Relaxed crystal structures

Pb4Zr3TiO12 (Pm), relaxed in r2SCAN+rVV10:
{"group": "Pm", "cell": {"a": 4.188, "b": 11.562, "c": 5.8, "beta": 90.83}, "sites": [["Pb", "1a", 0, 0, 0], ["Pb", "1b", -0.0041, 0.5, -0.0068], ["Pb", "2c", 0.9924, 0.2622, 0.4872], ["Zr", "1a", 0.5512, 0, 0.4561], ["Zr", "2c", 0.5491, 0.2544, 0.952], ["Ti", "1b", 0.529, 0.5, 0.453], ["O", "1a", 0.072, 0, 0.4109], ["O", "1b", 0.1023, 0.5, 0.4302], ["O", "2c", 0.0705, 0.2608, 0.9184], ["O", "2c", 0.5999, 0.1203, 0.1729], ["O", "2c", 0.6023, 0.3795, 0.6723], ["O", "2c", 0.6016, 0.1356, 0.676], ["O", "2c", 0.6079, 0.3837, 0.1961]]}

ZrTiMo2O10 (P-1), relaxed in r2SCAN+rVV10:
{"group": "P-1", "cell": {"a": 5.422, "b": 5.423, "c": 12.128, "alpha": 94.79, "beta": 97.38, "gamma": 92.84}, "sites": [["Zr", "2i", 0.9087, 0.1451, 0.1074], ["Ti", "2i", 0.4065, 0.643, 0.0989], ["Mo", "2i", 0.1803, 0.4969, 0.335], ["Mo", "2i", 0.6699, 0.987, 0.3347], ["O", "2i", 0.6375, 0.3934, 0.0631], ["O", "2i", 0.1515, 0.8829, 0.0675], ["O", "2i", 0.1774, 0.4249, 0.149], ["O", "2i", 0.6506, 0.8962, 0.149], ["O", "2i", 0.9321, 0.2125, 0.2897], ["O", "2i", 0.4658, 0.682, 0.2963], ["O", "2i", 0.9683, 0.7257, 0.3191], ["O", "2i", 0.4328, 0.1907, 0.3181], ["O", "2i", 0.2418, 0.4901, 0.4735], ["O", "2i", 0.7444, -0.0032, 0.4732]]}

ZrTiMoO7 (P21/c), relaxed in r2SCAN+rVV10:
{"group": "P2_1/c", "cell": {"a": 16.964, "b": 5.373, "c": 5.243, "beta": 87.92}, "sites": [["Zr", "4e", 0.0655, 0.9475, 0.7466], ["Ti", "4e", 0.2181, 0.0813, 0.0342], ["Mo", "4e", 0.3725, 0.9294, 0.2689], ["O", "4e", 0.0143, 0.239, 0.5081], ["O", "4e", 0.1282, 0.863, 0.0946], ["O", "4e", 0.1657, 0.356, 0.2219], ["O", "4e", 0.2836, 0.3679, 0.8471], ["O", "4e", 0.2971, 0.8653, 0.9712], ["O", "4e", 0.4147, 0.8604, 0.5787], ["O", "4e", 0.4356, 0.1358, 0.1397]]}

Pb2ZrTiO8 (P2/c), relaxed in r2SCAN+rVV10:
{"group": "P2/c", "cell": {"a": 9.811, "b": 5.764, "c": 5.227, "beta": 90.68}, "sites": [["Ti", "2e", 0, 0.163, 0.25], ["Zr", "2f", 0.5, 0.1894, 0.25], ["Pb", "4g", 0.2404, 0.6883, 0.2377], ["O", "4g", 0.124, 0.3771, 0.3901], ["O", "4g", 0.1042, 0.9032, 0.4395], ["O", "4g", 0.3631, 0.4041, 0.0651], ["O", "4g", 0.3859, 0.9086, 0.0638]]}

ZrTi4MoO13 (C2/m), relaxed in r2SCAN+rVV10:
{"group": "C2/m", "cell": {"a": 62.329, "b": 3.789, "c": 3.852, "beta": 89.38}, "sites": [["Ti", "4i", 0.0186, 0, 0.247], ["Ti", "4i", 0.5567, 0, 0.2385], ["Ti", "4i", 0.5938, 0, 0.7269], ["Ti", "4i", 0.1317, 0, 0.7524], ["Zr", "4i", 0.1729, 0, 0.2238], ["Mo", "4i", 0.7184, 0, 0.3026], ["O", "4i", 0.0128, 0, 0.7477], ["O", "4i", 0.5248, 0, 0.2456], ["O", "4i", 0.0504, 0, 0.2406], ["O", "4i", 0.5625, 0, 0.7385], ["O", "4i", 0.588, 0, 0.2349], ["O", "4i", 0.1, 0, 0.7367], ["O", "4i", 0.6256, 0, 0.7308], ["O", "4i", 0.1381, 0, 0.229], ["O", "4i", 0.1633, 0, 0.7266], ["O", "4i", 0.6831, 0, 0.2363], ["O", "4i", 0.2103, 0, 0.2423], ["O", "4i", 0.7152, 0, 0.7536], ["O", "4i", 0.7451, 0, 0.2485]]}

ZrTi4WO13 (C2/m), relaxed in r2SCAN+rVV10:
{"group": "C2/m", "cell": {"a": 62.549, "b": 3.794, "c": 3.827, "beta": 89.57}, "sites": [["Ti", "4i", 0.0187, 0, 0.2477], ["Ti", "4i", 0.5565, 0, 0.2427], ["Ti", "4i", 0.5939, 0, 0.7354], ["Ti", "4i", 0.1316, 0, 0.7487], ["Zr", "4i", 0.1729, 0, 0.2304], ["W", "4i", 0.7186, 0, 0.2833], ["O", "4i", 0.0127, 0, 0.7484], ["O", "4i", 0.5248, 0, 0.2469], ["O", "4i", 0.0503, 0, 0.2437], ["O", "4i", 0.5625, 0, 0.7422], ["O", "4i", 0.5879, 0, 0.2395], ["O", "4i", 0.1, 0, 0.7403], ["O", "4i", 0.6255, 0, 0.7359], ["O", "4i", 0.1382, 0, 0.2346], ["O", "4i", 0.1632, 0, 0.7325], ["O", "4i", 0.6831, 0, 0.2405], ["O", "4i", 0.2105, 0, 0.2417], ["O", "4i", 0.7149, 0, 0.752], ["O", "4i", 0.7456, 0, 0.2495]]}

ZrTi2Ta2MoO14 (P21/m), relaxed in r2SCAN+rVV10:
{"group": "P2_1/m", "cell": {"a": 34.579, "b": 3.818, "c": 3.878, "beta": 93.05}, "sites": [["Ti", "2e", 0.0341, 0.25, 0.0106], ["Ti", "2e", 0.1001, 0.25, 0.5366], ["Ta", "2e", 0.1738, 0.75, 0.6191], ["Ta", "2e", 0.2839, 0.75, 0.6147], ["Zr", "2e", 0.3626, 0.75, 0.143], ["Mo", "2e", 0.4434, 0.25, 0.2749], ["O", "2e", 0.0232, 0.75, 0.009], ["O", "2e", 0.0442, 0.25, 0.5191], ["O", "2e", 0.0902, 0.25, 0.0421], ["O", "2e", 0.1117, 0.75, 0.5547], ["O", "2e", 0.159, 0.25, 0.5856], ["O", "2e", 0.1736, 0.75, 0.0983], ["O", "2e", 0.2288, 0.75, 0.6166], ["O", "2e", 0.2843, 0.25, 0.5802], ["O", "2e", 0.2986, 0.75, 0.1106], ["O", "2e", 0.3454, 0.75, 0.6362], ["O", "2e", 0.3804, 0.25, 0.165], ["O", "2e", 0.4289, 0.75, 0.2057], ["O", "2e", 0.438, 0.25, 0.7189], ["O", "2e", 0.4915, 0.25, 0.2433]]}

Pb4ZrTiO12 (Cmmm), relaxed in r2SCAN+rVV10:
{"group": "Cmmm", "cell": {"a": 6.899, "b": 6.879, "c": 9.944}, "sites": [["Zr", "2a", 0, 0, 0], ["Ti", "2c", 0.5, 0, 0.5], ["Pb", "4k", 0, 0, 0.3396], ["Pb", "4l", 0, 0.5, 0.1707], ["O", "4g", 0.3014, 0, 0], ["O", "8o", 0.3137, 0, 0.3489], ["O", "4j", 0, 0.2116, 0.5], ["O", "8n", 0, 0.1908, 0.1654]]}

Pb4ZrTiO12 (P21/c), relaxed in r2SCAN+rVV10:
{"group": "P2_1/c", "cell": {"a": 16.433, "b": 4.892, "c": 5.848, "beta": 88.66}, "sites": [["Ti", "2a", 0, 0, 0], ["Zr", "2b", 0.5, 0, 0], ["Pb", "4e", 0.1561, 0.0051, 0.664], ["Pb", "4e", 0.331, -0.0021, 0.3349], ["O", "4e", 0.039, 0.2884, 0.2287], ["O", "4e", 0.1066, 0.6652, 0.4872], ["O", "4e", 0.2095, 0.3213, 0.8593], ["O", "4e", 0.2782, 0.6779, 0.1432], ["O", "4e", 0.384, 0.3166, 0.5259], ["O", "4e", 0.4512, 0.6948, 0.7925]]}

Pb3Zr2TiO12 (P2/c), relaxed in r2SCAN+rVV10:
{"group": "P2/c", "cell": {"a": 14.903, "b": 5.715, "c": 5.247, "beta": 91.08}, "sites": [["Ti", "2e", 0, 0.1643, 0.25], ["Zr", "4g", 0.1538, 0.6891, 0.2325], ["Pb", "4g", 0.3258, 0.1972, 0.243], ["Pb", "2f", 0.5, 0.7006, 0.25], ["O", "4g", 0.082, 0.38, 0.3913], ["O", "4g", 0.0697, 0.8969, 0.4408], ["O", "4g", 0.2295, 0.4087, 0.051], ["O", "4g", 0.2483, 0.8961, 0.0746], ["O", "4g", 0.4164, 0.4223, 0.4372], ["O", "4g", 0.4094, 0.9215, 0.4405]]}

Pb3ZrTi2O12 (P2/c), relaxed in r2SCAN+rVV10:
{"group": "P2/c", "cell": {"a": 14.657, "b": 5.692, "c": 5.195, "beta": 88.52}, "sites": [["Zr", "2e", 0, 0.1881, 0.25], ["Ti", "4g", 0.1581, 0.6686, 0.2587], ["Pb", "4g", 0.3217, 0.1976, 0.2672], ["Pb", "2f", 0.5, 0.7034, 0.25], ["O", "4g", 0.0885, 0.3938, 0.4489], ["O", "4g", 0.0748, 0.8842, 0.4096], ["O", "4g", 0.2279, 0.4036, 0.0673], ["O", "4g", 0.2441, 0.8782, 0.1215], ["O", "4g", 0.4152, 0.4224, 0.4484], ["O", "4g", 0.4073, 0.9253, 0.4552]]}

Pb3Zr2TiO12 (P2/c), relaxed in r2SCAN+rVV10:
{"group": "P2/c", "cell": {"a": 14.83, "b": 5.783, "c": 5.258, "beta": 90.3}, "sites": [["Ti", "2e", 0, 0.1612, 0.25], ["Pb", "4g", 0.1582, 0.686, 0.2351], ["Zr", "4g", 0.3289, 0.1868, 0.2437], ["Pb", "2f", 0.5, 0.6887, 0.25], ["O", "4g", 0.0816, 0.3759, 0.3885], ["O", "4g", 0.0686, 0.9022, 0.4378], ["O", "4g", 0.2391, 0.4032, 0.0613], ["O", "4g", 0.2539, 0.907, 0.0602], ["O", "4g", 0.4199, 0.3987, 0.4207], ["O", "4g", 0.4047, 0.9074, 0.4285]]}

Pb3Zr2TiO12 (Pc), relaxed in r2SCAN+rVV10:
{"group": "Pc", "cell": {"a": 15.771, "b": 4.966, "c": 5.752, "beta": 89.8}, "sites": [["Zr", "2a", 0.0905, 0.7462, 0.208], ["Zr", "2a", 0.2553, 0.7495, 0.8267], ["Pb", "2a", 0.4263, 0.7502, 0.2043], ["Pb", "2a", 0.6016, 0.7512, 0.8334], ["Pb", "2a", 0.7763, 0.7539, 0.2026], ["Ti", "2a", 0.9369, 0.7525, 0.8144], ["O", "2a", 0.0366, 0.0507, 0.3998], ["O", "2a", 0.3137, 0.4789, 0.6174], ["O", "2a", 0.1515, 0.4861, 0.4254], ["O", "2a", 0.1962, 1.0275, 0.6222], ["O", "2a", 0.3613, 0.0223, 0.4247], ["O", "2a", 0.665, 0.4797, 0.6101], ["O", "2a", 0.4902, 0.485, 0.43], ["O", "2a", 0.5365, 1.0117, 0.6063], ["O", "2a", 0.7101, -0.0003, 0.4397], ["O", "2a", 0.987, 0.5021, 0.6191], ["O", "2a", 0.8349, 0.4403, 0.3959], ["O", "2a", 0.8883, 1.0067, 0.6188]]}

Zr5TiO12 (Pc), relaxed in r2SCAN+rVV10:
{"group": "Pc", "cell": {"a": 15.243, "b": 5.135, "c": 5.347, "beta": 98.67}, "sites": [["Zr", "2a", 0.0905, 0.7901, 0.208], ["Zr", "2a", 0.2434, 0.7093, 0.7829], ["Zr", "2a", 0.4299, 0.7905, 0.1956], ["Zr", "2a", 0.5832, 0.7109, 0.7688], ["Zr", "2a", 0.7682, 0.7893, 0.1893], ["Ti", "2a", 0.9165, 0.7052, 0.7704], ["O", "2a", 0.0183, 0.0742, 0.355], ["O", "2a", 0.3143, 0.433, 0.6316], ["O", "2a", 0.149, 0.5047, 0.4709], ["O", "2a", 0.1814, 0.9949, 0.5197], ["O", "2a", 0.3553, 0.0641, 0.3467], ["O", "2a", 0.6548, 0.4425, 0.6093], ["O", "2a", 0.4885, 0.5022, 0.4555], ["O", "2a", 0.5203, 0.9943, 0.5057], ["O", "2a", 0.6922, 0.0472, 0.3523], ["O", "2a", 0.976, 0.4424, 0.6311], ["O", "2a", 0.8201, 0.451, 0.3948], ["O", "2a", 0.8568, 0.9463, 0.5304]]}
